Relaxed structures: Im-3m Li(100) on I4/mmm Mn3Ga(100)

9 cells of Li(100) on 4 of Mn3Ga(100), with [010] along [021]; the film is strained by +3.2% and −1.2% in the plane and −1.1% along its normal. The learned potential PET-MAD placed the film on the substrate, for up to three pairs of terminations. DFT then relaxed up to 6 Å on each side of the interface, with the rest of the substrate held and the rest of the film rigid, and the same atoms of each slab alone.

The interface (Ga28Li63Mn84), relaxed in r2SCAN+rVV10:
175
Lattice="7.605 7.2789 0 -7.605 7.2789 0 0 0 38.4" pbc="T T F"
Mn 0 0 7.62
Mn -1.901 1.82 7.62
Mn 1.901 1.82 7.62
Ga -3.802 3.639 7.62
Ga 0 3.639 7.62
Ga 3.802 3.639 7.62
Mn -5.704 5.459 7.62
Mn -1.901 5.459 7.62
Mn 1.901 5.459 7.62
Mn 5.704 5.459 7.62
Mn -3.802 7.279 7.62
Mn 0 7.279 7.62
Mn 3.802 7.279 7.62
Mn -1.901 9.099 7.62
Mn 1.901 9.099 7.62
Ga 0 10.918 7.62
Mn 0 1.82 9.521
Mn -1.901 3.639 9.521
Mn 1.901 3.639 9.521
Mn -3.802 5.459 9.521
Mn 0 5.459 9.521
Mn 3.802 5.459 9.521
Ga -5.704 7.279 9.521
Ga -1.901 7.279 9.521
Ga 1.901 7.279 9.521
Ga 5.704 7.279 9.521
Mn -3.802 9.099 9.521
Mn 0 9.099 9.521
Mn 3.802 9.099 9.521
Mn -1.901 10.918 9.521
Mn 1.901 10.918 9.521
Mn 0 12.738 9.521
Mn 0 0 11.423
Mn -1.901 1.82 11.423
Mn 1.901 1.82 11.423
Ga -3.802 3.639 11.423
Ga 0 3.639 11.423
Ga 3.802 3.639 11.423
Mn -5.704 5.459 11.423
Mn -1.901 5.459 11.423
Mn 1.901 5.459 11.423
Mn 5.704 5.459 11.423
Mn -3.802 7.279 11.423
Mn 0 7.279 11.423
Mn 3.802 7.279 11.423
Mn -1.901 9.099 11.423
Mn 1.901 9.099 11.423
Ga 0 10.918 11.423
Mn 0 1.82 13.324
Mn -1.901 3.639 13.324
Mn 1.901 3.639 13.324
Mn -3.802 5.459 13.324
Mn 0 5.459 13.324
Mn 3.802 5.459 13.324
Ga -5.704 7.279 13.324
Ga -1.901 7.279 13.324
Ga 1.901 7.279 13.324
Ga 5.704 7.279 13.324
Mn -3.802 9.099 13.324
Mn 0 9.099 13.324
Mn 3.802 9.099 13.324
Mn -1.901 10.918 13.324
Mn 1.901 10.918 13.324
Mn 0 12.738 13.324
Mn -1.897 1.822 15.213
Ga -3.801 3.644 15.215
Ga 0.002 3.636 15.216
Mn -5.7 5.464 15.214
Mn -1.902 5.46 15.212
Mn 1.902 5.45 15.214
Mn -7.599 7.281 15.22
Mn -3.803 7.283 15.222
Mn -0.003 7.278 15.22
Mn 3.805 7.275 15.22
Mn -5.699 9.095 15.217
Mn -1.905 9.098 15.215
Mn 1.902 9.104 15.211
Ga -3.802 10.912 15.219
Ga 0 10.921 15.216
Mn -1.899 12.734 15.214
Mn 0.012 1.817 17.119
Mn -1.899 3.645 17.142
Mn 3.805 5.446 17.108
Mn -3.8 5.473 17.111
Mn -0.005 5.453 17.104
Ga -5.697 7.29 17.147
Ga -1.908 7.282 17.134
Ga 1.901 7.273 17.113
Ga 5.712 7.275 17.122
Mn -3.804 9.096 17.134
Mn -0.007 9.1 17.105
Mn 3.808 9.099 17.095
Mn -1.902 10.912 17.148
Mn 1.907 10.93 17.14
Mn 0.01 12.749 17.107
Mn 1.903 3.623 17.155
Mn 3.804 7.271 19.044
Mn -0.003 0.003 19.123
Ga -0.004 3.619 19.116
Ga -3.795 3.663 19.077
Mn -5.697 5.517 19.112
Mn -1.893 5.493 19.105
Mn 1.894 5.456 19.064
Mn 5.711 5.472 19.078
Mn 0.005 7.27 19.058
Mn -1.893 9.07 19.132
Mn 1.901 9.076 19.051
Mn 5.707 9.075 19.069
Ga -3.799 10.882 19.125
Ga 0.005 10.943 19.081
Mn -3.787 7.283 19.165
Mn -5.708 9.065 19.188
Li 3.788 5.399 21.028
Li 0.021 5.38 21.142
Li 1.889 7.269 21.127
Li 3.78 9.097 21.056
Li 0.029 9.185 21.074
Li 1.965 10.931 21.085
Li -1.964 3.624 21.188
Li 5.709 7.293 21.189
Li 0 12.648 21.236
Li -0.052 1.882 21.336
Li -3.783 5.419 21.288
Li -1.901 10.945 21.344
Li 1.932 3.679 21.424
Li -1.759 7.261 21.417
Li -3.769 9.074 21.387
Li -5.746 7.236 21.46
Li 3.884 6.95 23.189
Li 1.826 9.138 23.207
Li 1.204 6.377 23.798
Li -1.093 9.187 23.848
Li 4.603 9.578 23.788
Li 1.69 11.951 23.805
Li 1.643 1.894 23.881
Li 4.094 4.153 23.884
Li -0.919 4.374 23.863
Li -3.454 6.812 23.888
Li 6.836 6.794 23.862
Li -0.909 1.925 25.829
Li -3.444 4.351 25.829
Li 1.626 4.351 25.829
Li -5.979 6.777 25.829
Li -0.909 6.777 25.829
Li 4.161 6.777 25.829
Li -3.444 9.204 25.829
Li 1.626 9.204 25.829
Li -0.909 11.63 25.829
Li 1.624 1.926 27.495
Li -0.911 4.353 27.495
Li 4.159 4.353 27.495
Li -3.446 6.779 27.495
Li 1.624 6.779 27.495
Li 6.694 6.779 27.495
Li -0.911 9.205 27.495
Li 4.159 9.205 27.495
Li 1.624 11.632 27.495
Li -0.912 1.931 29.143
Li -3.447 4.357 29.143
Li 1.623 4.357 29.143
Li -5.982 6.784 29.143
Li -0.912 6.784 29.143
Li 4.158 6.784 29.143
Li -3.447 9.21 29.143
Li 1.623 9.21 29.143
Li -0.912 11.636 29.143
Li 1.619 1.932 30.971
Li -0.916 4.358 30.971
Li 4.154 4.358 30.971
Li -3.451 6.785 30.971
Li 1.619 6.785 30.971
Li 6.689 6.785 30.971
Li -0.916 9.211 30.971
Li 4.154 9.211 30.971
Li 1.619 11.637 30.971

The strained slab of Im-3m Li(100) alone (Li63), relaxed in r2SCAN+rVV10:
63
Lattice="7.605 7.2789 0 -7.605 7.2789 0 0 0 24" pbc="T T F"
Li 1.636 1.916 6.79
Li -0.9 4.346 6.793
Li 4.16 4.351 6.798
Li -3.437 6.763 6.805
Li 1.629 6.779 6.801
Li 6.701 6.772 6.794
Li -0.913 9.197 6.805
Li 4.169 9.198 6.797
Li 1.633 11.623 6.803
Li -0.897 1.917 8.638
Li -3.43 4.336 8.645
Li 1.629 4.341 8.639
Li -5.976 6.773 8.641
Li -0.9 6.765 8.646
Li 4.169 6.772 8.641
Li -3.441 9.197 8.641
Li 1.634 9.197 8.646
Li -0.905 11.626 8.642
Li 1.634 1.914 10.342
Li -0.899 4.338 10.342
Li 4.168 4.342 10.337
Li -3.438 6.767 10.336
Li 1.638 6.765 10.339
Li 6.703 6.768 10.34
Li -0.902 9.194 10.335
Li 4.171 9.19 10.341
Li 1.637 11.623 10.336
Li -0.899 1.912 11.985
Li -3.434 4.338 11.985
Li 1.636 4.338 11.985
Li -5.969 6.764 11.985
Li -0.899 6.764 11.985
Li 4.171 6.764 11.985
Li -3.434 9.191 11.985
Li 1.636 9.191 11.985
Li -0.899 11.617 11.985
Li 1.634 1.913 13.651
Li -0.901 4.34 13.651
Li 4.169 4.34 13.651
Li -3.436 6.766 13.651
Li 1.634 6.766 13.651
Li 6.704 6.766 13.651
Li -0.901 9.192 13.651
Li 4.169 9.192 13.651
Li 1.634 11.618 13.651
Li -0.902 1.918 15.299
Li -3.437 4.344 15.299
Li 1.633 4.344 15.299
Li -5.972 6.771 15.299
Li -0.902 6.771 15.299
Li 4.168 6.771 15.299
Li -3.437 9.197 15.299
Li 1.633 9.197 15.299
Li -0.902 11.623 15.299
Li 1.629 1.919 17.127
Li -0.906 4.345 17.127
Li 4.164 4.345 17.127
Li -3.441 6.772 17.127
Li 1.629 6.772 17.127
Li 6.699 6.772 17.127
Li -0.906 9.198 17.127
Li 4.164 9.198 17.127
Li 1.629 11.624 17.127
